Relaxed point defects in LaBi15W8O48 (P1)

Each is one defect in a periodic cell, named by the atoms that it adds and removes. Nearby atoms may have rearranged, and its site needn't be the most stable one. Unless it was free, the lattice is the bulk crystal's, which may come from another functional.

O in place of one Bi atom (Bi29La2O97W16, charge -5), loosely relaxed in r2SCAN+rVV10:
144
Lattice="-10.8528 0.0069 -0.0082 -0.0083 -0.0165 -10.8533 0.0105 -16.3984 -0.0247" pbc="T T T"
W -5.397 -12.344 -10.812
W -0.037 -12.308 -10.827
Bi -2.527 -9.438 -10.797
Bi -5.421 -7.07 -10.843
La -8.286 -9.814 -10.701
O -10.512 -14.176 -10.553
O -5.092 -14.219 -10.554
O -3.171 -5.848 -10.561
O -5.858 -10.565 -10.546
O -8.459 -5.864 -10.543
O -7.85 -2.258 -10.451
O -2.393 -2.297 -10.426
O -1.451 -7.994 -9.603
O -9.799 -3.813 -9.566
O -4.372 -3.779 -9.554
O -1.322 -16.384 -9.481
O -6.735 -16.345 -9.459
O -6.933 -12.712 -9.492
O -1.473 -12.447 -9.522
O -4.022 -0.018 -9.457
O -6.783 -8.252 -9.355
O -4.1 -8.249 -9.408
O -9.452 -8.021 -9.448
O -9.472 -0.035 -9.446
O -4.154 -12.131 -9.28
O -9.533 -12.006 -9.312
O -1.585 -4.415 -9.054
O -9.786 -9.375 -9.035
O -7.035 -4.284 -9.034
Bi -10.762 -15.112 -8.28
Bi -5.284 -15.064 -8.306
Bi -2.725 -6.972 -8.181
W -5.47 -4.081 -8.155
W -0.04 -4.105 -8.154
Bi -2.636 -1.264 -8.233
Bi -8.027 -1.248 -8.233
W -8.138 -12.359 -8.121
W -2.701 -12.238 -8.1
Bi -5.462 -9.509 -8.117
Bi -8.11 -6.972 -8.025
O -7.61 -10.598 -7.868
O -8.549 -14.18 -7.805
O -2.968 -14.125 -7.806
O -2.591 -10.433 -7.839
O -5.133 -5.861 -7.839
O -10.462 -5.846 -7.774
O -0.35 -2.3 -7.736
O -5.729 -2.248 -7.725
O -4.101 -16.397 -6.77
O -1.396 -16.379 -6.765
O -6.823 -16.328 -6.761
O -6.634 -12.739 -6.753
O -1.183 -12.442 -6.801
O -9.226 -3.772 -6.824
O -3.805 -3.831 -6.834
O -6.687 -8.255 -6.724
O -4.037 -8.24 -6.7
O -1.389 -8.028 -6.685
O -9.559 -0.025 -6.74
O -9.323 -8.109 -6.631
O -4.005 -12.114 -6.535
O -9.339 -11.99 -6.524
O -1.168 -4.377 -6.336
O -6.564 -4.3 -6.329
Bi -8.264 -15.081 -5.564
Bi -2.821 -15.076 -5.574
Bi -2.494 -9.455 -5.579
La -8.266 -9.785 -5.477
Bi -10.717 -6.95 -5.525
Bi -0.114 -1.261 -5.507
Bi -5.545 -1.227 -5.524
W -5.421 -12.358 -5.389
W 0.001 -12.282 -5.4
Bi -5.382 -7.046 -5.418
W -8.111 -4.057 -5.432
W -2.706 -4.102 -5.429
O -10.541 -14.124 -5.174
O -5.043 -14.211 -5.062
O -5.898 -10.577 -5.149
O -0.16 -10.44 -5.085
O -8.448 -5.83 -5.067
O -3.113 -5.862 -5.036
O -2.408 -2.286 -5.029
O -7.827 -2.236 -5.017
O -1.312 -16.372 -4.051
O -1.493 -12.526 -4.094
O -9.804 -3.768 -4.141
O -4.387 -3.765 -4.135
O -6.746 -16.333 -4.047
O -6.914 -12.717 -4.041
O -9.531 -8.263 -3.959
O -4.107 -8.281 -4.008
O -6.8 -8.225 -3.986
O -1.389 -8.189 -3.995
O -9.475 -0.013 -4.032
O -4.03 -0.029 -4.027
O -9.531 -12.112 -3.843
O -4.151 -12.066 -3.831
O -7.037 -4.276 -3.592
O -1.603 -4.333 -3.606
Bi -5.287 -15.058 -2.864
Bi -10.745 -15.1 -2.826
Bi -2.846 -6.982 -2.771
Bi -2.629 -1.257 -2.808
Bi -8.03 -1.233 -2.803
W -8.121 -12.358 -2.665
W -2.697 -12.301 -2.682
Bi -5.577 -9.503 -2.705
Bi -0.117 -9.475 -2.69
Bi -8.227 -7.054 -2.695
W -5.471 -4.064 -2.727
W -0.039 -4.089 -2.729
O -7.775 -10.507 -2.56
O -8.495 -14.205 -2.369
O -3.057 -14.177 -2.426
O -2.363 -10.512 -2.378
O -10.489 -5.85 -2.42
O -5.084 -5.847 -2.423
O -0.326 -2.277 -2.284
O -5.74 -2.236 -2.304
O -1.183 -12.716 -1.389
O -6.614 -12.606 -1.357
O -9.216 -3.792 -1.411
O -3.787 -3.759 -1.433
O -6.836 -16.35 -1.322
O -1.389 -16.362 -1.341
O -9.538 -8.257 -1.282
O -4.046 -8.257 -1.257
O -6.762 -8.237 -1.298
O -1.349 -8.137 -1.345
O -9.565 -0.016 -1.314
O -4.104 -0.025 -1.313
O -9.323 -12.054 -1.096
O -3.965 -12.09 -1.111
O -1.152 -4.367 -0.913
O -6.544 -4.302 -0.902
Bi -2.822 -15.074 -0.166
Bi -8.278 -15.064 -0.134
O -0.327 -10.483 -0.146
Bi -10.805 -6.905 -0.053
Bi -0.113 -1.268 -0.081
Bi -5.551 -1.233 -0.098
W -8.104 -4.073 -0.018
W -2.708 -4.089 -0.026

O in place of one Bi atom (Bi29La2O97W16, charge +2, atomic moments summing to 0.9 μB), loosely relaxed in r2SCAN+rVV10:
144
Lattice="-10.8528 0.0069 -0.0082 -0.0083 -0.0165 -10.8533 0.0105 -16.3984 -0.0247" pbc="T T T"
W -8.13 -4.161 -10.833
W -2.724 -4.124 -10.849
O -5.854 -10.548 -10.575
O -8.542 -5.991 -10.644
O -5.097 -14.116 -10.489
O -3.119 -5.909 -10.5
O -10.555 -14.09 -10.424
O -2.392 -2.342 -10.392
O -7.835 -2.383 -10.343
O -7.065 -12.623 -9.613
O -1.561 -12.332 -9.638
O -9.748 -8.282 -9.467
O -6.89 -8.268 -9.474
O -4.055 -8.257 -9.51
O -9.774 -4.033 -9.452
O -4.381 -3.818 -9.507
O -6.754 -16.377 -9.444
O -1.344 -16.39 -9.449
O -1.124 -8.261 -9.41
O -9.486 -0.021 -9.426
O -4.051 -0.043 -9.433
O -9.655 -11.909 -9.158
O -4.246 -12.007 -9.121
O -6.998 -4.527 -9.054
O -1.591 -4.474 -8.997
O -0.035 -8.719 -8.777
Bi -5.33 -15.12 -8.25
Bi -5.475 -9.51 -8.253
Bi -10.785 -15.099 -8.238
W -8.174 -12.312 -8.223
W -2.692 -12.231 -8.215
Bi -2.947 -6.871 -8.231
Bi -8.078 -1.256 -8.176
Bi -2.636 -1.286 -8.191
Bi -8.057 -7.029 -8.108
W -5.49 -4.126 -8.133
W -0.075 -4.143 -8.068
O -2.887 -14.067 -7.877
O -7.655 -10.548 -7.897
O -8.517 -14.096 -7.787
O -4.967 -5.932 -7.82
O -0.355 -2.334 -7.8
O -2.468 -10.467 -7.713
O -5.846 -2.371 -7.693
O -10.513 -5.922 -7.502
O -6.474 -12.649 -6.88
O -1.006 -12.491 -6.905
O -4.113 -16.384 -6.751
O -9.298 -8.317 -6.804
O -6.648 -8.164 -6.822
O -3.997 -8.25 -6.768
O -3.857 -3.821 -6.78
O -9.272 -3.746 -6.777
O -6.819 -16.35 -6.738
O -1.413 -16.39 -6.736
O -9.564 -0.013 -6.71
O -1.385 -7.92 -6.641
O -3.796 -12.18 -6.379
O -6.69 -4.556 -6.357
O -9.183 -11.992 -6.348
O -1.182 -4.306 -6.28
Bi -2.492 -9.472 -5.647
Bi -10.559 -7.176 -5.648
Bi -8.253 -15.112 -5.525
Bi -2.804 -15.106 -5.536
W -10.794 -12.253 -5.501
W -5.352 -12.34 -5.506
La -8.045 -9.828 -5.505
Bi -5.297 -7.007 -5.477
Bi -5.518 -1.218 -5.458
Bi -0.125 -1.245 -5.465
W -8.16 -4.076 -5.414
W -2.728 -4.058 -5.394
O -5.717 -10.525 -5.245
O -10.552 -14.061 -5.078
O -0.218 -10.452 -5.113
O -8.86 -5.898 -5.121
O -7.766 -2.328 -5.066
O -5.134 -14.124 -4.975
O -3.113 -5.847 -5.019
O -2.461 -2.256 -4.978
O -7.071 -12.489 -4.202
O -1.613 -12.479 -4.184
O -9.423 -8.293 -4.097
O -6.723 -8.222 -4.064
O -1.143 -7.918 -4.051
O -4.408 -3.796 -4.087
O -9.767 -3.698 -4.062
O -6.758 -16.373 -4.012
O -4.037 -16.393 -4.023
O -1.334 -16.351 -4.024
O -3.996 -8.251 -4.047
O -9.492 -0.025 -4.019
O -4.253 -12 -3.672
O -7.056 -4.483 -3.653
O -9.701 -12.046 -3.643
O -1.589 -4.318 -3.583
Bi -2.82 -6.847 -2.863
Bi -10.765 -15.118 -2.808
Bi -5.347 -15.106 -2.796
W -8.154 -12.34 -2.769
W -2.723 -12.305 -2.781
Bi -5.465 -9.488 -2.789
Bi -0.058 -9.398 -2.765
Bi -8.11 -7.021 -2.786
Bi -2.654 -1.244 -2.76
W -5.522 -4.121 -2.721
W -0.046 -4.022 -2.696
Bi -8.076 -1.235 -2.735
O -8.386 -14.149 -2.397
O -3.023 -14.083 -2.389
O -7.816 -10.503 -2.436
O -2.315 -10.477 -2.359
O -5.057 -5.909 -2.393
O -10.459 -5.83 -2.382
O -5.828 -2.333 -2.292
O -0.366 -2.256 -2.249
O -6.442 -12.572 -1.477
O -1.015 -12.643 -1.492
O -4.037 -8.298 -1.357
O -9.481 -8.176 -1.382
O -6.729 -8.236 -1.389
O -3.832 -3.816 -1.371
O -1.391 -16.359 -1.298
O -1.349 -8.109 -1.347
O -9.275 -3.772 -1.316
O -9.552 -0.013 -1.29
O -6.862 -0.001 -1.266
O -4.123 -0.016 -1.275
O -9.146 -12.128 -0.91
O -3.802 -11.994 -0.949
O -6.604 -4.41 -0.923
O -1.162 -4.395 -0.897
Bi -2.552 -9.579 -0.281
Bi -10.701 -6.685 -0.345
Bi -8.256 -15.114 -0.07
Bi -2.799 -15.132 -0.055
W -10.805 -12.27 -0.096
W -5.36 -12.304 -0.063
O -0.172 -10.438 -0.112
La -8.187 -9.788 -0.076
Bi -5.365 -7.025 -0.133
Bi -5.539 -1.264 -0.052
Bi -0.116 -1.263 -0.029

O in place of one Bi atom (Bi29La2O97W16, charge -2, atomic moments summing to 0.9 μB), loosely relaxed in r2SCAN+rVV10:
144
Lattice="-10.8528 0.0069 -0.0082 -0.0083 -0.0165 -10.8533 0.0105 -16.3984 -0.0247" pbc="T T T"
La -8.196 -9.764 -10.832
Bi -2.528 -9.409 -10.81
W -8.123 -4.118 -10.848
O -5.859 -10.583 -10.597
O -5.126 -14.165 -10.498
O -10.592 -14.138 -10.473
O -8.485 -5.891 -10.485
O -3.204 -5.848 -10.547
O -7.848 -2.278 -10.454
O -2.388 -2.302 -10.419
O -7.084 -12.653 -9.607
O -1.613 -12.452 -9.64
O -1.452 -7.957 -9.645
O -9.805 -3.802 -9.55
O -1.338 -16.394 -9.46
O -4.377 -3.771 -9.538
O -6.754 -16.363 -9.449
O -9.493 -8.185 -9.406
O -6.83 -8.236 -9.387
O -4.116 -8.246 -9.431
O -9.485 -0.041 -9.429
O -4.037 -0.029 -9.439
O -4.298 -12.096 -9.123
O -9.697 -12.044 -9.132
O -1.593 -4.424 -9.044
O -7.046 -4.291 -9.017
O -9.869 -9.409 -8.923
Bi -10.778 -15.129 -8.254
Bi -5.316 -15.122 -8.259
W -8.186 -12.351 -8.208
W -2.733 -12.253 -8.224
Bi -5.478 -9.473 -8.152
Bi -2.718 -6.951 -8.216
Bi -8.045 -1.287 -8.224
Bi -2.643 -1.298 -8.216
W -5.477 -4.082 -8.144
W -0.048 -4.108 -8.145
Bi -8.075 -6.932 -8.017
O -7.708 -10.577 -7.897
O -8.512 -14.145 -7.768
O -2.936 -14.089 -7.802
O -2.518 -10.482 -7.842
O -5.153 -5.867 -7.829
O -10.455 -5.847 -7.777
O -5.745 -2.251 -7.708
O -0.367 -2.297 -7.725
O -6.502 -12.685 -6.882
O -1.045 -12.464 -6.908
O -9.242 -3.77 -6.799
O -3.819 -3.836 -6.82
O -6.829 -16.355 -6.744
O -4.112 -16.402 -6.75
O -1.408 -16.394 -6.743
O -6.683 -8.204 -6.75
O -4.042 -8.244 -6.73
O -9.32 -8.104 -6.672
O -1.384 -8.031 -6.732
O -9.56 -0.042 -6.724
O -3.855 -12.11 -6.394
O -9.202 -12.026 -6.341
O -1.173 -4.379 -6.329
O -6.573 -4.307 -6.322
Bi -2.495 -9.452 -5.627
Bi -10.732 -6.936 -5.583
Bi -8.258 -15.139 -5.532
Bi -2.805 -15.121 -5.538
W -10.818 -12.276 -5.503
W -5.396 -12.341 -5.497
La -8.215 -9.717 -5.487
Bi -5.547 -1.268 -5.513
Bi -0.12 -1.298 -5.51
Bi -5.344 -7.006 -5.445
W -8.115 -4.066 -5.42
W -2.711 -4.102 -5.424
O -5.866 -10.576 -5.202
O -10.584 -14.089 -5.113
O -0.174 -10.477 -5.099
O -8.446 -5.849 -5.075
O -5.11 -14.14 -5.016
O -3.112 -5.873 -5.041
O -2.417 -2.29 -5.018
O -7.823 -2.247 -4.994
O -7.081 -12.617 -4.169
O -1.636 -12.497 -4.218
O -9.799 -3.793 -4.11
O -4.39 -3.782 -4.117
O -6.752 -16.353 -4.023
O -1.325 -16.385 -4.035
O -9.525 -8.262 -3.983
O -4.098 -8.265 -4.028
O -6.79 -8.222 -4.008
O -1.384 -8.186 -4.034
O -9.482 -0.033 -4.012
O -4.037 -0.023 -4.011
O -4.295 -12.018 -3.682
O -9.711 -12.105 -3.649
O -7.041 -4.303 -3.581
O -1.606 -4.342 -3.601
Bi -10.77 -15.146 -2.808
Bi -5.313 -15.112 -2.823
W -8.167 -12.36 -2.756
W -2.742 -12.285 -2.8
Bi -8.213 -7.027 -2.754
Bi -2.83 -6.952 -2.82
Bi -8.039 -1.274 -2.788
Bi -2.644 -1.28 -2.791
Bi -5.521 -9.454 -2.725
Bi -0.118 -9.454 -2.75
W -5.479 -4.079 -2.714
W -0.05 -4.098 -2.713
O -3.008 -14.108 -2.4
O -7.804 -10.545 -2.449
O -2.352 -10.536 -2.388
O -10.524 -5.883 -2.393
O -5.078 -5.859 -2.397
O -8.45 -14.163 -2.342
O -5.761 -2.253 -2.283
O -0.346 -2.302 -2.255
O -1.02 -12.657 -1.513
O -6.488 -12.62 -1.466
O -1.339 -8.124 -1.381
O -9.236 -3.836 -1.384
O -3.793 -3.755 -1.417
O -6.832 -16.361 -1.306
O -1.393 -16.382 -1.32
O -9.517 -8.236 -1.292
O -6.747 -8.22 -1.325
O -4.034 -8.238 -1.282
O -9.564 -0.025 -1.295
O -4.107 -0.028 -1.296
O -3.842 -12.085 -0.969
O -9.19 -12.094 -0.9
O -1.16 -4.413 -0.893
O -6.561 -4.34 -0.889
Bi -10.823 -6.847 -0.175
Bi -8.26 -15.122 -0.099
Bi -2.802 -15.132 -0.103
W -10.839 -12.296 -0.096
W -5.376 -12.335 -0.066
Bi -5.557 -1.275 -0.087
Bi -0.111 -1.293 -0.058
O -0.281 -10.491 -0.018
Bi -5.392 -7.004 -0.036
W -2.719 -4.091 -0.012

O in place of one Bi atom (Bi29La2O97W16, charge -4, atomic moments summing to 0.9 μB), loosely relaxed in r2SCAN+rVV10:
144
Lattice="-10.8528 0.0069 -0.0082 -0.0083 -0.0165 -10.8533 0.0105 -16.3984 -0.0247" pbc="T T T"
W -5.393 -12.354 -10.856
Bi -5.416 -7.049 -10.853
Bi -2.529 -9.428 -10.794
La -8.274 -9.778 -10.717
O -5.873 -10.591 -10.552
O -3.168 -5.848 -10.566
O -10.525 -14.162 -10.493
O -5.067 -14.2 -10.521
O -8.458 -5.86 -10.54
O -7.849 -2.253 -10.452
O -2.393 -2.294 -10.426
O -1.507 -12.461 -9.56
O -1.448 -7.988 -9.604
O -9.796 -3.807 -9.562
O -1.328 -16.397 -9.479
O -6.739 -16.347 -9.457
O -6.957 -12.731 -9.505
O -9.454 -8.011 -9.452
O -4.368 -3.78 -9.549
O -6.781 -8.246 -9.365
O -4.099 -8.236 -9.414
O -9.476 -0.043 -9.439
O -4.023 -0.028 -9.449
O -9.556 -11.985 -9.275
O -4.183 -12.104 -9.24
O -1.585 -4.409 -9.057
O -9.766 -9.367 -9.036
O -7.034 -4.278 -9.035
Bi -10.773 -15.124 -8.276
Bi -5.289 -15.09 -8.288
W -8.151 -12.362 -8.162
W -2.702 -12.243 -8.151
Bi -2.72 -6.958 -8.188
W -5.47 -4.08 -8.154
W -0.041 -4.103 -8.155
Bi -8.029 -1.263 -8.233
Bi -2.636 -1.288 -8.23
Bi -5.458 -9.492 -8.128
Bi -8.111 -6.955 -8.043
O -7.595 -10.624 -7.856
O -8.567 -14.164 -7.792
O -2.962 -14.108 -7.8
O -2.553 -10.453 -7.827
O -5.137 -5.859 -7.833
O -10.466 -5.844 -7.777
O -0.352 -2.296 -7.734
O -5.731 -2.245 -7.724
O -4.104 -16.401 -6.762
O -1.403 -16.396 -6.759
O -6.823 -16.334 -6.758
O -6.605 -12.773 -6.768
O -1.134 -12.464 -6.845
O -9.232 -3.772 -6.818
O -3.81 -3.826 -6.83
O -6.686 -8.246 -6.736
O -4.037 -8.233 -6.709
O -1.39 -8.019 -6.689
O -9.558 -0.036 -6.733
O -9.324 -8.088 -6.644
O -3.971 -12.103 -6.505
O -9.296 -11.992 -6.472
O -1.171 -4.375 -6.338
O -6.567 -4.296 -6.33
Bi -8.265 -15.107 -5.555
Bi -2.809 -15.105 -5.558
Bi -2.496 -9.445 -5.588
W -10.842 -12.272 -5.454
La -8.257 -9.743 -5.499
Bi -10.722 -6.933 -5.54
Bi -0.116 -1.284 -5.512
Bi -5.546 -1.245 -5.524
W -5.419 -12.361 -5.435
Bi -5.381 -7.033 -5.429
W -8.112 -4.057 -5.43
W -2.709 -4.102 -5.429
O -5.912 -10.595 -5.165
O -10.544 -14.104 -5.143
O -0.185 -10.455 -5.095
O -8.446 -5.828 -5.061
O -5.029 -14.181 -5.03
O -3.118 -5.862 -5.038
O -2.408 -2.286 -5.026
O -7.826 -2.233 -5.016
O -6.943 -12.71 -4.056
O -1.535 -12.526 -4.137
O -9.803 -3.765 -4.139
O -4.386 -3.763 -4.132
O -1.315 -16.383 -4.049
O -6.746 -16.337 -4.043
O -9.534 -8.259 -3.97
O -4.11 -8.269 -4.012
O -6.807 -8.228 -3.992
O -1.391 -8.182 -3.998
O -9.475 -0.021 -4.025
O -4.029 -0.033 -4.02
O -9.568 -12.084 -3.8
O -4.186 -12.025 -3.791
O -7.038 -4.271 -3.591
O -1.604 -4.334 -3.608
Bi -10.759 -15.126 -2.821
Bi -5.29 -15.086 -2.846
Bi -2.845 -6.968 -2.778
Bi -2.629 -1.277 -2.808
Bi -8.029 -1.248 -2.803
W -8.132 -12.363 -2.703
W -2.711 -12.299 -2.738
Bi -5.566 -9.474 -2.701
Bi -0.118 -9.458 -2.704
Bi -8.229 -7.039 -2.71
W -5.472 -4.062 -2.726
W -0.04 -4.09 -2.73
O -7.764 -10.537 -2.493
O -8.505 -14.185 -2.352
O -3.049 -14.15 -2.418
O -2.343 -10.534 -2.368
O -10.491 -5.849 -2.423
O -5.084 -5.844 -2.42
O -0.329 -2.274 -2.286
O -5.742 -2.231 -2.304
O -1.123 -12.73 -1.438
O -6.582 -12.65 -1.37
O -9.221 -3.789 -1.409
O -3.792 -3.754 -1.429
O -6.834 -16.351 -1.319
O -1.39 -16.374 -1.338
O -9.543 -8.247 -1.293
O -6.759 -8.215 -1.304
O -4.047 -8.248 -1.264
O -1.351 -8.137 -1.345
O -9.566 -0.022 -1.306
O -4.103 -0.027 -1.304
O -3.936 -12.082 -1.079
O -9.289 -12.066 -1.037
O -1.153 -4.362 -0.915
O -6.545 -4.297 -0.903
Bi -8.279 -15.091 -0.117
Bi -2.809 -15.105 -0.135
O -0.35 -10.499 -0.116
Bi -10.808 -6.895 -0.055
Bi -5.555 -1.25 -0.099
Bi -0.114 -1.288 -0.083
W -0.023 -12.3 -0.034
W -8.105 -4.072 -0.018
W -2.708 -4.087 -0.027

O in place of one W atom (Bi30La2O97W15, charge +2), loosely relaxed in r2SCAN+rVV10:
144
Lattice="-10.8528 0.0069 -0.0082 -0.0083 -0.0165 -10.8533 0.0105 -16.3984 -0.0247" pbc="T T T"
W -8.166 -4.041 -10.838
O -2.133 -2.626 -10.703
O -5.854 -10.594 -10.574
O -0.226 -10.472 -10.634
O -8.48 -5.858 -10.627
O -5.062 -14.172 -10.496
O -10.545 -14.096 -10.468
O -3.725 -5.975 -10.4
O -7.921 -2.217 -10.366
O -7.061 -12.672 -9.579
O -1.61 -12.49 -9.63
O -9.448 -16.399 -9.465
O -6.73 -16.407 -9.453
O -4.052 -8.419 -9.532
O -1.348 -8.156 -9.53
O -6.653 -8.044 -9.531
O -9.814 -3.875 -9.524
O -4.495 -3.531 -9.493
O -4.039 -0.136 -9.489
O -1.322 -0.105 -9.483
O -9.455 -8.241 -9.449
O -4.277 -12.085 -9.099
O -9.688 -12.018 -9.1
O -7.068 -4.342 -9.024
O -1.594 -4.52 -8.851
Bi -2.935 -6.781 -8.424
Bi -5.31 -15.199 -8.273
Bi -10.759 -15.141 -8.26
W -8.16 -12.336 -8.195
W -2.72 -12.311 -8.215
Bi -5.483 -9.464 -8.18
Bi -0.125 -9.392 -8.177
Bi -8.21 -6.921 -8.201
W -5.491 -4.026 -8.166
Bi -8.05 -1.302 -8.189
Bi -2.613 -1.339 -8.151
W -0.066 -4.117 -8.096
O -7.763 -10.507 -7.976
O -8.55 -14.113 -7.753
O -2.911 -14.13 -7.795
O -2.383 -10.521 -7.827
O -5.006 -5.813 -7.802
O -0.317 -2.267 -7.764
O -10.422 -5.866 -7.666
O -5.9 -2.261 -7.608
O -6.513 -12.611 -6.856
O -0.992 -12.544 -6.908
O -9.501 -8.209 -6.789
O -6.759 -8.158 -6.842
O -4.073 -8.222 -6.81
O -1.334 -8.156 -6.767
O -3.773 -3.672 -6.788
O -4.076 -0.106 -6.75
O -6.814 -16.344 -6.73
O -9.203 -3.75 -6.733
O -1.441 -0.076 -6.712
O -9.578 -0.006 -6.705
O -3.837 -12.108 -6.395
O -9.19 -11.96 -6.337
O -6.578 -4.42 -6.266
O -1.114 -4.202 -6.221
Bi -2.623 -9.424 -5.574
Bi -10.765 -6.898 -5.568
Bi -5.36 -6.922 -5.6
Bi -2.799 -15.185 -5.539
Bi -8.229 -15.108 -5.525
W -5.365 -12.358 -5.483
W -10.8 -12.266 -5.493
La -8.146 -9.68 -5.509
Bi -5.592 -1.328 -5.498
Bi -0.045 -1.319 -5.521
W -8.09 -4.101 -5.374
W -2.72 -4.129 -5.396
O -3.026 -5.927 -5.272
O -5.792 -10.549 -5.156
O -0.27 -10.464 -5.164
O -5.088 -14.155 -5.044
O -10.524 -14.057 -5.028
O -8.568 -5.87 -5.028
O -7.781 -2.276 -4.947
O -2.523 -2.351 -4.671
O -7.042 -12.6 -4.152
O -1.61 -12.52 -4.197
O -4.462 -4.082 -4.207
O -9.544 -8.236 -4.052
O -4.105 -8.186 -4.094
O -6.755 -16.316 -4.03
O -6.811 -8.203 -4.047
O -1.412 -8.198 -4.042
O -9.814 -3.723 -4.041
O -3.998 -0.088 -3.962
O -9.493 -0.014 -4.042
O -1.333 -0.032 -3.998
O -4.273 -12.059 -3.675
O -9.659 -11.963 -3.663
O -1.575 -4.537 -3.594
O -6.992 -4.425 -3.546
Bi -5.477 -9.506 -2.922
Bi -5.314 -15.152 -2.804
Bi -10.751 -15.119 -2.843
W -8.138 -12.313 -2.755
W -2.715 -12.307 -2.787
Bi -0.091 -9.451 -2.811
Bi -8.218 -6.96 -2.846
Bi -2.757 -6.965 -2.81
Bi -8.019 -1.271 -2.81
W -0.069 -4.115 -2.697
W -5.42 -4.027 -2.694
Bi -2.631 -1.295 -2.748
O -5.936 -2.196 -2.519
O -7.717 -10.504 -2.434
O -2.339 -10.524 -2.409
O -8.512 -14.098 -2.348
O -2.938 -14.107 -2.34
O -10.502 -5.831 -2.265
O -0.716 -2.37 -2.255
O -4.983 -5.708 -2.017
O -3.76 -2.969 -1.914
O -0.98 -12.541 -1.482
O -6.48 -12.648 -1.442
O -3.938 -8.337 -1.402
O -9.442 -8.247 -1.353
O -6.623 -8.125 -1.365
O -1.292 -8.141 -1.355
O -9.551 -16.37 -1.32
O -6.793 -16.346 -1.323
O -9.356 -3.652 -1.333
O -4.046 -0.136 -1.341
O -1.445 -0.117 -1.3
O -3.829 -12.053 -0.963
O -9.165 -11.996 -0.895
O -6.61 -4.102 -0.89
O -1.29 -4.473 -0.762
O -2.382 -3.772 -0.387
Bi -2.781 -15.199 -0.088
Bi -8.191 -15.112 -0.106
W -10.784 -12.286 -0.066
W -5.354 -12.343 -0.058
Bi -2.472 -9.539 -0.104
Bi -5.208 -7.196 -0.144
Bi -10.657 -6.947 -0.079
Bi -5.556 -1.349 -0.09
La -8.116 -9.715 -0.023
Bi -10.78 -1.286 -0.021
